Relaxed structures from a DFT study of interstitial O at the ⟨100⟩ edge dislocation in Mo (Im-3m)

They can include metastable forms and reference structures, such as a clean host or a free molecule. Learned potentials proposed many of the starting structures, and made any amorphous part.

The defect in the dipole's cell (Mo588O), relaxed in PBEsol with the first 386 atoms held:
589
Lattice="33.1361 0 0 0.0801 30.9729 2.2131 0 0 8.8525" pbc="T T T"
Mo 2.434 0.115 2.214
Mo 5.752 0.269 2.214
Mo 12.323 0.321 2.215
Mo 9.05 0.395 2.215
Mo 0.67 2.172 2.214
Mo 3.99 2.324 2.214
Mo 14.122 2.3 2.215
Mo 7.349 2.524 2.214
Mo 10.694 2.629 2.215
Mo 28.83 4.128 2.214
Mo 15.973 4.303 2.215
Mo 32.056 4.253 2.214
Mo 2.166 4.386 2.214
Mo 5.458 4.538 2.214
Mo 12.685 4.525 2.216
Mo 8.857 4.796 2.215
Mo 24.039 6.228 2.215
Mo 20.884 6.273 2.215
Mo 27.196 6.273 2.215
Mo 17.724 6.394 2.215
Mo 30.359 6.372 2.214
Mo 0.39 6.494 2.215
Mo 3.573 6.622 2.215
Mo 11.289 6.626 2.218
Mo 14.548 6.554 2.215
Mo 6.757 6.777 2.215
Mo 19.416 8.543 2.215
Mo 22.511 8.459 2.215
Mo 25.614 8.457 2.215
Mo 28.721 8.528 2.214
Mo 31.82 8.642 2.214
Mo 16.344 8.687 2.215
Mo 1.76 8.773 2.214
Mo 13.34 8.846 2.216
Mo 4.787 8.926 2.214
Mo 7.712 9.121 2.216
Mo 10.466 9.086 2.216
Mo 21.018 10.728 2.215
Mo 24.078 10.677 2.214
Mo 27.144 10.715 2.214
Mo 30.202 10.817 2.214
Mo 17.98 10.856 2.215
Mo 0.104 10.951 2.214
Mo 14.979 11.032 2.215
Mo 3.113 11.105 2.214
Mo 12.019 11.245 2.215
Mo 6.087 11.284 2.215
Mo 9.059 11.44 2.216
Mo 22.566 12.93 2.214
Mo 25.606 12.921 2.214
Mo 19.54 13.039 2.215
Mo 28.644 13.005 2.214
Mo 31.664 13.139 2.214
Mo 16.539 13.212 2.215
Mo 1.531 13.295 2.214
Mo 13.554 13.409 2.215
Mo 4.524 13.46 2.214
Mo 7.526 13.598 2.215
Mo 10.556 13.59 2.215
Mo 24.084 15.144 2.214
Mo 21.055 15.217 2.214
Mo 27.115 15.193 2.214
Mo 30.127 15.33 2.214
Mo 18.055 15.391 2.215
Mo 33.128 15.487 2.214
Mo 2.993 15.645 2.214
Mo 15.066 15.583 2.214
Mo 6.005 15.781 2.215
Mo 9.036 15.83 2.215
Mo 12.066 15.757 2.214
Mo 31.589 17.68 2.214
Mo 1.456 17.835 2.215
Mo 13.58 17.935 2.214
Mo 4.477 17.969 2.215
Mo 10.555 18.044 2.214
Mo 7.514 18.054 2.215
Mo 33.016 20.023 2.215
Mo 2.918 20.157 2.215
Mo 12.102 20.246 2.214
Mo 5.977 20.26 2.215
Mo 9.043 20.297 2.214
Mo 1.3 22.333 2.214
Mo 4.4 22.446 2.214
Mo 7.506 22.517 2.214
Mo 10.61 22.515 2.213
Mo 2.761 24.602 2.214
Mo 5.925 24.702 2.214
Mo 9.081 24.747 2.214
Mo 1.064 26.721 2.214
Mo 4.29 26.847 2.214
Mo 7.504 26.938 2.214
Mo 10.705 26.945 2.214
Mo 2.599 28.945 2.214
Mo 5.874 29.08 2.214
Mo 9.124 29.161 2.214
Mo 0.778 0.038 4.427
Mo 4.091 0.192 4.427
Mo 7.407 0.346 4.428
Mo 10.68 0.395 4.428
Mo 32.161 2.1 4.427
Mo 2.322 2.247 4.427
Mo 5.661 2.414 4.427
Mo 12.339 2.514 4.428
Mo 9 2.595 4.428
Mo 30.44 4.188 4.428
Mo 0.538 4.319 4.428
Mo 14.342 4.405 4.428
Mo 3.791 4.456 4.427
Mo 7.144 4.661 4.428
Mo 10.455 4.899 4.429
Mo 22.459 6.238 4.428
Mo 25.615 6.241 4.428
Mo 19.301 6.326 4.428
Mo 28.774 6.317 4.427
Mo 31.938 6.432 4.428
Mo 16.128 6.475 4.428
Mo 1.97 6.557 4.427
Mo 12.932 6.615 4.43
Mo 5.148 6.69 4.428
Mo 8.415 6.878 4.427
Mo 24.06 8.447 4.428
Mo 20.96 8.493 4.428
Mo 27.167 8.486 4.428
Mo 17.872 8.609 4.428
Mo 30.271 8.582 4.427
Mo 0.225 8.705 4.427
Mo 3.281 8.844 4.428
Mo 14.824 8.769 4.429
Mo 11.86 8.926 4.429
Mo 6.259 9.002 4.428
Mo 9.098 9.301 4.43
Mo 22.546 10.692 4.428
Mo 25.611 10.685 4.427
Mo 19.496 10.786 4.428
Mo 28.675 10.76 4.427
Mo 16.474 10.94 4.428
Mo 31.725 10.88 4.427
Mo 1.613 11.026 4.427
Mo 13.495 11.123 4.428
Mo 4.602 11.191 4.428
Mo 7.555 11.398 4.428
Mo 10.557 11.389 4.429
Mo 24.086 12.912 4.427
Mo 21.05 12.973 4.428
Mo 27.127 12.953 4.427
Mo 18.036 13.118 4.428
Mo 30.156 13.068 4.427
Mo 0.031 13.216 4.427
Mo 15.046 13.31 4.428
Mo 3.028 13.378 4.427
Mo 6.022 13.54 4.428
Mo 12.062 13.508 4.428
Mo 9.043 13.622 4.428
Mo 22.567 15.163 4.427
Mo 25.603 15.153 4.427
Mo 19.554 15.298 4.428
Mo 28.623 15.259 4.427
Mo 31.628 15.407 4.428
Mo 16.56 15.487 4.427
Mo 1.492 15.567 4.427
Mo 4.498 15.715 4.428
Mo 13.567 15.676 4.427
Mo 7.518 15.821 4.428
Mo 10.553 15.811 4.428
Mo 30.093 17.596 4.428
Mo 33.089 17.759 4.428
Mo 2.965 17.906 4.428
Mo 15.084 17.856 4.427
Mo 5.994 18.022 4.428
Mo 12.071 18.002 4.427
Mo 9.035 18.062 4.428
Mo 31.508 19.949 4.428
Mo 1.396 20.094 4.428
Mo 4.446 20.214 4.428
Mo 7.51 20.289 4.427
Mo 10.575 20.283 4.427
Mo 32.895 22.269 4.428
Mo 2.85 22.392 4.428
Mo 5.954 22.488 4.427
Mo 9.06 22.527 4.427
Mo 12.161 22.481 4.427
Mo 1.182 24.542 4.427
Mo 4.346 24.657 4.427
Mo 7.506 24.734 4.427
Mo 10.661 24.736 4.427
Mo 2.68 26.786 4.427
Mo 5.898 26.898 4.427
Mo 9.107 26.956 4.427
Mo 0.96 28.874 4.427
Mo 4.24 29.016 4.427
Mo 7.503 29.132 4.427
Mo 10.745 29.151 4.428
Mo 32.342 30.936 4.427
Mo 2.434 0.115 6.641
Mo 5.753 0.269 6.64
Mo 12.323 0.321 6.641
Mo 9.05 0.395 6.641
Mo 0.67 2.172 6.641
Mo 3.99 2.324 6.64
Mo 14.122 2.3 6.641
Mo 7.349 2.524 6.641
Mo 10.694 2.629 6.641
Mo 28.83 4.128 6.641
Mo 15.973 4.303 6.641
Mo 32.056 4.253 6.641
Mo 2.166 4.386 6.641
Mo 5.458 4.538 6.64
Mo 12.685 4.525 6.642
Mo 8.857 4.797 6.641
Mo 24.039 6.228 6.641
Mo 20.884 6.273 6.641
Mo 27.196 6.273 6.641
Mo 17.724 6.394 6.641
Mo 30.359 6.372 6.64
Mo 0.39 6.494 6.641
Mo 3.573 6.622 6.641
Mo 11.289 6.626 6.643
Mo 14.548 6.554 6.642
Mo 6.757 6.777 6.641
Mo 19.416 8.543 6.641
Mo 22.511 8.459 6.641
Mo 25.614 8.457 6.641
Mo 28.721 8.528 6.641
Mo 31.82 8.642 6.64
Mo 16.344 8.687 6.642
Mo 1.76 8.773 6.64
Mo 13.34 8.846 6.643
Mo 4.787 8.926 6.641
Mo 7.712 9.121 6.642
Mo 10.466 9.086 6.643
Mo 21.018 10.728 6.641
Mo 24.078 10.677 6.641
Mo 27.144 10.715 6.64
Mo 30.202 10.817 6.64
Mo 17.98 10.856 6.641
Mo 0.104 10.951 6.64
Mo 14.979 11.032 6.641
Mo 3.113 11.105 6.64
Mo 12.019 11.245 6.641
Mo 6.087 11.284 6.641
Mo 9.059 11.44 6.642
Mo 22.566 12.93 6.641
Mo 25.606 12.921 6.64
Mo 19.54 13.039 6.641
Mo 28.644 13.005 6.64
Mo 31.664 13.139 6.64
Mo 16.539 13.212 6.641
Mo 1.531 13.295 6.64
Mo 13.554 13.409 6.641
Mo 4.524 13.46 6.64
Mo 7.526 13.598 6.641
Mo 10.556 13.59 6.641
Mo 24.084 15.144 6.64
Mo 21.055 15.217 6.64
Mo 27.115 15.193 6.64
Mo 30.127 15.33 6.64
Mo 18.055 15.391 6.641
Mo 33.128 15.487 6.64
Mo 2.993 15.645 6.641
Mo 15.066 15.583 6.64
Mo 6.005 15.781 6.641
Mo 9.036 15.83 6.641
Mo 12.066 15.757 6.641
Mo 31.589 17.68 6.641
Mo 1.456 17.835 6.641
Mo 13.58 17.935 6.64
Mo 4.477 17.969 6.641
Mo 10.555 18.044 6.64
Mo 7.514 18.054 6.641
Mo 33.016 20.023 6.641
Mo 2.918 20.157 6.641
Mo 12.102 20.246 6.64
Mo 5.977 20.26 6.641
Mo 9.043 20.297 6.64
Mo 1.3 22.333 6.641
Mo 4.4 22.446 6.641
Mo 7.506 22.517 6.64
Mo 10.61 22.515 6.64
Mo 2.761 24.602 6.641
Mo 5.925 24.702 6.64
Mo 9.081 24.747 6.64
Mo 1.064 26.721 6.64
Mo 4.29 26.847 6.64
Mo 7.504 26.938 6.64
Mo 10.705 26.945 6.64
Mo 2.599 28.945 6.64
Mo 5.874 29.08 6.64
Mo 9.124 29.161 6.64
Mo 0.778 0.038 8.854
Mo 4.091 0.192 8.854
Mo 7.407 0.346 8.854
Mo 10.68 0.395 8.855
Mo 32.161 2.1 8.854
Mo 2.322 2.247 8.854
Mo 5.661 2.414 8.854
Mo 12.339 2.514 8.855
Mo 9 2.595 8.855
Mo 30.44 4.188 8.854
Mo 0.538 4.319 8.854
Mo 14.341 4.405 8.855
Mo 3.791 4.456 8.854
Mo 7.144 4.661 8.855
Mo 10.456 4.897 8.856
Mo 22.459 6.238 8.855
Mo 25.615 6.241 8.855
Mo 19.301 6.326 8.855
Mo 28.774 6.317 8.854
Mo 31.938 6.432 8.855
Mo 16.128 6.475 8.855
Mo 1.97 6.557 8.854
Mo 12.932 6.615 8.857
Mo 5.148 6.69 8.855
Mo 8.415 6.878 8.854
Mo 24.06 8.447 8.855
Mo 20.96 8.493 8.855
Mo 27.167 8.486 8.854
Mo 17.872 8.609 8.855
Mo 30.271 8.582 8.854
Mo 0.225 8.705 8.854
Mo 3.281 8.844 8.854
Mo 14.824 8.769 8.856
Mo 11.86 8.926 8.856
Mo 6.259 9.002 8.855
Mo 9.098 9.301 8.856
Mo 22.546 10.692 8.854
Mo 25.611 10.685 8.854
Mo 19.496 10.786 8.855
Mo 28.675 10.76 8.854
Mo 16.474 10.94 8.855
Mo 31.725 10.88 8.854
Mo 1.613 11.026 8.854
Mo 13.495 11.123 8.855
Mo 4.602 11.192 8.854
Mo 7.555 11.398 8.854
Mo 10.557 11.389 8.855
Mo 24.086 12.912 8.854
Mo 21.05 12.973 8.854
Mo 27.127 12.953 8.854
Mo 18.036 13.118 8.855
Mo 30.156 13.068 8.854
Mo 0.031 13.216 8.854
Mo 15.046 13.31 8.855
Mo 3.028 13.378 8.854
Mo 6.022 13.54 8.855
Mo 12.062 13.508 8.855
Mo 9.043 13.622 8.855
Mo 22.567 15.163 8.854
Mo 25.603 15.153 8.854
Mo 19.554 15.298 8.854
Mo 28.623 15.259 8.854
Mo 31.628 15.407 8.854
Mo 16.56 15.487 8.854
Mo 1.492 15.567 8.854
Mo 4.498 15.715 8.855
Mo 13.567 15.676 8.854
Mo 7.518 15.821 8.855
Mo 10.553 15.811 8.854
Mo 30.093 17.596 8.855
Mo 33.089 17.759 8.855
Mo 2.965 17.906 8.854
Mo 15.084 17.856 8.854
Mo 5.994 18.022 8.855
Mo 12.071 18.002 8.854
Mo 9.035 18.062 8.854
Mo 31.508 19.949 8.854
Mo 1.396 20.094 8.855
Mo 4.446 20.214 8.854
Mo 7.51 20.289 8.854
Mo 10.575 20.283 8.854
Mo 32.895 22.269 8.854
Mo 2.85 22.392 8.854
Mo 5.954 22.488 8.854
Mo 9.06 22.527 8.854
Mo 12.161 22.481 8.854
Mo 1.182 24.542 8.854
Mo 4.346 24.657 8.854
Mo 7.506 24.734 8.854
Mo 10.661 24.736 8.853
Mo 2.68 26.786 8.854
Mo 5.898 26.898 8.854
Mo 9.107 26.956 8.854
Mo 0.96 28.874 8.854
Mo 4.24 29.016 8.854
Mo 7.503 29.132 8.854
Mo 10.745 29.151 8.854
Mo 32.342 30.936 8.854
Mo 15.671 0.068 2.215
Mo 23.996 1.81 2.212
Mo 20.756 1.873 2.213
Mo 27.246 1.896 2.216
Mo 30.522 2.031 2.215
Mo 17.47 2.067 2.216
Mo 22.417 4.029 2.215
Mo 25.616 4.036 2.216
Mo 19.207 4.135 2.215
Mo 22.565 17.384 2.214
Mo 25.592 17.378 2.214
Mo 28.595 17.513 2.215
Mo 19.565 17.563 2.214
Mo 16.581 17.76 2.214
Mo 24.064 19.535 2.213
Mo 21.099 19.723 2.214
Mo 27.035 19.692 2.214
Mo 18.135 19.933 2.214
Mo 30.008 19.867 2.215
Mo 15.136 20.116 2.214
Mo 22.657 21.882 2.213
Mo 25.412 21.854 2.213
Mo 28.343 22.041 2.215
Mo 19.763 22.097 2.212
Mo 31.366 22.198 2.215
Mo 16.759 22.279 2.213
Mo 13.696 22.428 2.214
Mo 21.665 24.213 2.213
Mo 26.412 24.188 2.214
Mo 29.569 24.347 2.214
Mo 18.531 24.402 2.213
Mo 32.735 24.479 2.214
Mo 15.38 24.578 2.213
Mo 12.231 24.701 2.214
O 22.45 26.157 2.217
Mo 24.538 26.164 2.214
Mo 27.727 26.436 2.214
Mo 20.298 26.471 2.212
Mo 30.971 26.588 2.214
Mo 17.11 26.67 2.214
Mo 13.902 26.842 2.214
Mo 22.405 28.365 2.214
Mo 25.802 28.453 2.214
Mo 18.956 28.698 2.213
Mo 29.151 28.657 2.215
Mo 32.456 28.804 2.214
Mo 15.636 28.916 2.214
Mo 12.361 29.103 2.214
Mo 24.067 30.569 2.214
Mo 20.804 30.658 2.214
Mo 27.38 30.714 2.215
Mo 17.43 30.923 2.214
Mo 30.694 30.863 2.214
Mo 13.979 0.199 4.428
Mo 22.376 1.822 4.427
Mo 25.615 1.841 4.428
Mo 19.116 1.964 4.427
Mo 28.88 1.961 4.428
Mo 15.801 2.176 4.428
Mo 24.014 4.017 4.428
Mo 20.812 4.069 4.428
Mo 27.221 4.078 4.428
Mo 17.584 4.217 4.428
Mo 24.077 17.354 4.429
Mo 27.097 17.434 4.427
Mo 21.059 17.467 4.427
Mo 18.075 17.661 4.429
Mo 22.566 19.588 4.426
Mo 25.564 19.581 4.428
Mo 19.623 19.845 4.43
Mo 28.519 19.778 4.429
Mo 16.643 20.029 4.427
Mo 13.622 20.186 4.428
Mo 24.025 21.69 4.432
Mo 21.251 22.034 4.424
Mo 26.87 21.966 4.427
Mo 29.846 22.125 4.427
Mo 18.285 22.197 4.427
Mo 15.241 22.362 4.427
Mo 24.76 24.098 4.45
Mo 20.148 24.346 4.432
Mo 27.998 24.277 4.429
Mo 31.161 24.415 4.429
Mo 16.972 24.493 4.429
Mo 13.811 24.647 4.428
Mo 26.039 26.319 4.442
Mo 29.348 26.518 4.432
Mo 18.745 26.572 4.417
Mo 32.588 26.655 4.427
Mo 15.524 26.761 4.428
Mo 12.305 26.906 4.428
Mo 24.139 28.373 4.437
Mo 20.729 28.485 4.435
Mo 27.482 28.566 4.429
Mo 30.808 28.731 4.428
Mo 17.301 28.807 4.427
Mo 13.997 29.016 4.428
Mo 22.439 30.574 4.431
Mo 25.721 30.631 4.427
Mo 19.133 30.785 4.429
Mo 29.035 30.787 4.429
Mo 22.642 26.099 4.452
Mo 15.671 0.068 6.64
Mo 23.996 1.81 6.642
Mo 20.756 1.873 6.642
Mo 27.246 1.896 6.639
Mo 30.522 2.031 6.64
Mo 17.47 2.067 6.639
Mo 22.417 4.029 6.641
Mo 25.616 4.037 6.64
Mo 19.207 4.135 6.64
Mo 22.566 17.385 6.64
Mo 25.593 17.377 6.641
Mo 28.596 17.512 6.641
Mo 19.567 17.563 6.64
Mo 16.581 17.76 6.64
Mo 24.062 19.54 6.64
Mo 21.101 19.727 6.64
Mo 27.034 19.687 6.64
Mo 18.138 19.94 6.64
Mo 30.008 19.866 6.641
Mo 15.137 20.115 6.64
Mo 25.412 21.85 6.64
Mo 22.647 21.892 6.639
Mo 28.34 22.043 6.641
Mo 19.774 22.129 6.639
Mo 31.364 22.198 6.641
Mo 16.769 22.283 6.64
Mo 13.701 22.429 6.64
Mo 26.384 24.19 6.64
Mo 29.563 24.346 6.64
Mo 18.555 24.424 6.639
Mo 21.832 24.376 6.638
Mo 32.736 24.479 6.64
Mo 15.384 24.579 6.64
Mo 12.231 24.701 6.64
Mo 24.229 26.166 6.64
Mo 27.7 26.436 6.641
Mo 20.42 26.453 6.639
Mo 30.97 26.588 6.641
Mo 17.129 26.672 6.64
Mo 13.905 26.842 6.64
Mo 22.424 28.339 6.64
Mo 25.782 28.451 6.641
Mo 18.977 28.673 6.64
Mo 29.144 28.655 6.641
Mo 32.454 28.804 6.641
Mo 15.641 28.914 6.64
Mo 12.362 29.103 6.641
Mo 24.073 30.573 6.64
Mo 20.798 30.656 6.64
Mo 27.371 30.707 6.641
Mo 17.439 30.914 6.64
Mo 30.69 30.862 6.641
Mo 19.623 19.845 8.85
Mo 24.024 21.69 8.846
Mo 24.762 24.098 8.832
Mo 20.148 24.347 8.845
Mo 22.646 26.098 8.826
Mo 26.039 26.319 8.84
Mo 29.348 26.518 8.85
Mo 24.139 28.374 8.844
Mo 20.73 28.484 8.844
Mo 22.439 30.574 8.849
Mo 13.978 0.199 8.854
Mo 22.379 1.822 8.853
Mo 25.619 1.844 8.854
Mo 19.114 1.964 8.853
Mo 28.881 1.958 8.854
Mo 15.799 2.176 8.854
Mo 24.015 4.018 8.854
Mo 20.812 4.069 8.854
Mo 27.221 4.076 8.854
Mo 17.585 4.216 8.854
Mo 24.077 17.353 8.852
Mo 27.097 17.434 8.854
Mo 21.06 17.467 8.853
Mo 18.075 17.661 8.852
Mo 22.566 19.588 8.854
Mo 25.564 19.581 8.853
Mo 28.52 19.778 8.853
Mo 16.643 20.029 8.853
Mo 13.622 20.186 8.853
Mo 21.251 22.035 8.854
Mo 26.87 21.966 8.854
Mo 29.846 22.125 8.854
Mo 18.284 22.197 8.852
Mo 15.241 22.361 8.852
Mo 27.998 24.277 8.852
Mo 31.16 24.415 8.853
Mo 16.971 24.493 8.85
Mo 13.811 24.647 8.852
Mo 18.745 26.572 8.862
Mo 32.588 26.655 8.853
Mo 15.523 26.761 8.852
Mo 12.305 26.906 8.853
Mo 27.483 28.566 8.853
Mo 30.808 28.73 8.854
Mo 17.301 28.807 8.853
Mo 13.997 29.016 8.853
Mo 25.721 30.631 8.854
Mo 19.133 30.785 8.851
Mo 29.035 30.787 8.853

The defect in the perfect supercell (Mo252O), relaxed in PBEsol with the first 48 atoms held:
253
Lattice="21.9088 0 0 10.9544 19.9182 0 0 0 8.8525" pbc="T T T"
Mo 14.084 2.213 0
Mo 14.084 6.639 0
Mo 12.519 8.853 0
Mo 15.649 8.853 0
Mo 10.954 11.066 0
Mo 14.084 11.066 0
Mo 17.214 11.066 0
Mo 9.39 13.279 0
Mo 18.779 13.279 0
Mo 23.474 15.492 0
Mo 26.604 15.492 0
Mo 25.039 17.705 0
Mo 14.084 0 2.213
Mo 14.084 4.426 2.213
Mo 14.084 8.853 2.213
Mo 12.519 11.066 2.213
Mo 15.649 11.066 2.213
Mo 7.825 13.279 2.213
Mo 20.344 13.279 2.213
Mo 21.909 15.492 2.213
Mo 25.039 15.492 2.213
Mo 28.169 15.492 2.213
Mo 23.474 17.705 2.213
Mo 26.604 17.705 2.213
Mo 14.084 2.213 4.426
Mo 14.084 6.639 4.426
Mo 12.519 8.853 4.426
Mo 15.649 8.853 4.426
Mo 10.954 11.066 4.426
Mo 14.084 11.066 4.426
Mo 17.214 11.066 4.426
Mo 9.39 13.279 4.426
Mo 18.779 13.279 4.426
Mo 23.474 15.492 4.426
Mo 26.604 15.492 4.426
Mo 25.039 17.705 4.426
Mo 14.084 0 6.639
Mo 14.084 4.426 6.639
Mo 14.084 8.853 6.639
Mo 12.519 11.066 6.639
Mo 15.649 11.066 6.639
Mo 7.825 13.279 6.639
Mo 20.344 13.279 6.639
Mo 21.909 15.492 6.639
Mo 25.039 15.492 6.639
Mo 28.169 15.492 6.639
Mo 23.474 17.705 6.639
Mo 26.604 17.705 6.639
Mo 6.26 -0.001 0.018
Mo 9.388 0 0.007
Mo 12.519 0.001 0.001
Mo 15.647 0.001 0.001
Mo 1.558 2.204 0.011
Mo 4.701 2.213 0.01
Mo 7.818 2.215 0.007
Mo 10.951 2.213 0.002
Mo 17.217 2.214 0
Mo 20.351 2.214 0.008
Mo 12.519 4.427 -0.001
Mo 15.65 4.424 0.001
Mo 12.519 13.273 0.007
Mo 15.651 13.273 0.006
Mo 10.952 15.484 0.011
Mo 14.085 15.477 0.021
Mo 17.217 15.486 0.011
Mo 20.346 15.492 0.004
Mo 29.733 15.492 0.004
Mo 12.516 17.687 0.022
Mo 15.655 17.688 0.022
Mo 18.784 17.699 0.011
Mo 21.911 17.706 0.001
Mo 28.166 17.706 0.001
Mo 31.294 17.697 0.011
Mo 10.952 19.915 0.016
Mo 14.083 19.889 0.037
Mo 29.733 19.915 0.006
O 3.103 3.316 1.101
Mo 10.955 0.001 2.216
Mo 17.213 0.001 2.215
Mo 6.262 2.196 2.236
Mo 9.384 2.215 2.217
Mo 12.518 2.215 2.212
Mo 15.649 2.212 2.213
Mo 18.783 2.212 2.217
Mo 21.902 2.19 2.236
Mo 4.701 4.437 2.202
Mo 7.817 4.425 2.205
Mo 10.951 4.426 2.213
Mo 17.217 4.426 2.211
Mo 20.351 4.425 2.207
Mo 23.466 4.425 2.202
Mo 6.261 6.642 2.197
Mo 9.39 6.643 2.207
Mo 12.521 6.638 2.212
Mo 15.649 6.638 2.212
Mo 18.78 6.64 2.206
Mo 21.908 6.642 2.196
Mo 25.04 6.668 2.175
Mo 7.829 8.861 2.201
Mo 10.957 8.852 2.212
Mo 17.212 8.852 2.211
Mo 20.339 8.859 2.201
Mo 23.468 8.87 2.191
Mo 26.607 8.871 2.191
Mo 6.262 11.074 2.202
Mo 9.391 11.066 2.209
Mo 18.777 11.066 2.209
Mo 21.906 11.072 2.202
Mo 25.038 11.08 2.192
Mo 10.954 13.275 2.218
Mo 14.085 13.273 2.221
Mo 17.216 13.276 2.218
Mo 23.472 13.285 2.206
Mo 26.604 13.285 2.206
Mo 9.389 15.488 2.222
Mo 12.517 15.478 2.228
Mo 15.651 15.478 2.229
Mo 18.78 15.488 2.221
Mo 10.944 17.686 2.23
Mo 14.085 17.677 2.245
Mo 17.224 17.688 2.231
Mo 20.347 17.704 2.219
Mo 29.73 17.702 2.219
Mo 15.669 19.865 2.25
Mo 18.784 19.911 2.222
Mo 31.292 19.908 2.221
Mo 12.5 19.863 2.251
Mo 3.123 1.953 2.478
Mo 12.52 0.001 4.427
Mo 15.648 0 4.428
Mo 7.833 2.212 4.43
Mo 10.956 2.213 4.428
Mo 17.213 2.213 4.426
Mo 20.336 2.211 4.432
Mo 3.132 4.425 4.417
Mo 6.266 4.431 4.403
Mo 9.389 4.429 4.422
Mo 12.52 4.425 4.425
Mo 15.65 4.426 4.425
Mo 18.781 4.426 4.425
Mo 21.904 4.431 4.403
Mo 7.83 6.646 4.411
Mo 10.956 6.64 4.424
Mo 17.212 6.639 4.424
Mo 20.338 6.643 4.413
Mo 23.47 6.65 4.386
Mo 4.697 6.653 4.387
Mo 6.265 8.863 4.403
Mo 9.393 8.856 4.419
Mo 18.776 8.855 4.419
Mo 21.905 8.861 4.404
Mo 25.038 8.881 4.381
Mo 7.826 11.069 4.42
Mo 20.342 11.069 4.42
Mo 23.471 11.078 4.41
Mo 26.605 11.078 4.41
Mo 12.519 13.274 4.434
Mo 15.65 13.273 4.434
Mo 21.907 13.284 4.419
Mo 25.039 13.285 4.417
Mo 28.171 13.284 4.42
Mo 10.95 15.481 4.441
Mo 14.085 15.479 4.446
Mo 17.218 15.482 4.44
Mo 20.345 15.491 4.431
Mo 29.731 15.49 4.43
Mo 18.786 17.699 4.438
Mo 21.912 17.705 4.428
Mo 28.166 17.704 4.428
Mo 31.292 17.698 4.438
Mo 20.346 19.916 4.433
Mo 29.729 19.915 4.434
Mo 1.542 2.188 4.475
Mo 4.718 2.191 4.474
Mo 12.512 17.68 4.456
Mo 15.657 17.68 4.456
Mo 14.084 19.833 4.533
Mo 10.944 19.898 4.458
Mo 17.223 19.901 4.456
Mo 25.038 6.725 6.533
Mo 10.956 0.001 6.641
Mo 17.213 0 6.641
Mo 3.129 2.216 6.648
Mo 9.387 2.213 6.641
Mo 12.518 2.214 6.64
Mo 15.648 2.214 6.64
Mo 18.78 2.21 6.643
Mo 7.832 4.429 6.634
Mo 10.955 4.427 6.639
Mo 17.212 4.426 6.638
Mo 20.335 4.428 6.635
Mo 23.451 4.447 6.593
Mo 4.719 4.453 6.589
Mo 9.394 6.643 6.631
Mo 12.52 6.64 6.638
Mo 15.648 6.639 6.639
Mo 18.777 6.642 6.632
Mo 6.271 6.66 6.607
Mo 21.9 6.657 6.609
Mo 7.832 8.86 6.628
Mo 10.957 8.854 6.638
Mo 17.211 8.853 6.637
Mo 20.337 8.859 6.628
Mo 23.466 8.877 6.609
Mo 26.611 8.879 6.609
Mo 6.264 11.078 6.625
Mo 9.392 11.068 6.635
Mo 18.778 11.067 6.634
Mo 21.905 11.076 6.626
Mo 25.038 11.079 6.619
Mo 10.953 13.274 6.646
Mo 14.085 13.273 6.648
Mo 17.216 13.274 6.646
Mo 23.473 13.285 6.631
Mo 26.604 13.284 6.632
Mo 9.388 15.489 6.645
Mo 18.781 15.489 6.646
Mo 20.347 17.703 6.647
Mo 29.73 17.702 6.646
Mo 6.264 2.21 6.664
Mo 21.902 2.209 6.661
Mo 12.518 15.48 6.656
Mo 15.652 15.48 6.655
Mo 10.949 17.695 6.662
Mo 14.085 17.677 6.684
Mo 17.218 17.697 6.661
Mo 12.517 19.906 6.679
Mo 15.653 19.908 6.679
Mo 18.785 19.914 6.653
Mo 31.293 19.912 6.654
Mo 3.145 4.689 8.589
Mo 6.265 4.449 8.831
Mo 9.386 4.428 8.848
Mo 18.784 4.425 8.849
Mo 21.905 4.446 8.828
Mo 7.831 6.65 8.844
Mo 17.213 6.639 8.849
Mo 20.339 6.648 8.844
Mo 4.716 6.698 8.814
Mo 23.455 6.691 8.817
Mo 6.27 8.873 8.836
Mo 9.393 8.856 8.846
Mo 18.776 8.854 8.846
Mo 21.899 8.87 8.835
Mo 25.038 8.881 8.82
Mo 7.826 11.07 8.844
Mo 20.343 11.07 8.844
Mo 23.472 11.08 8.837
Mo 26.606 11.08 8.837
Mo 21.907 13.282 8.847
Mo 25.038 13.285 8.844
Mo 28.169 13.283 8.847
Mo 10.955 6.639 8.85
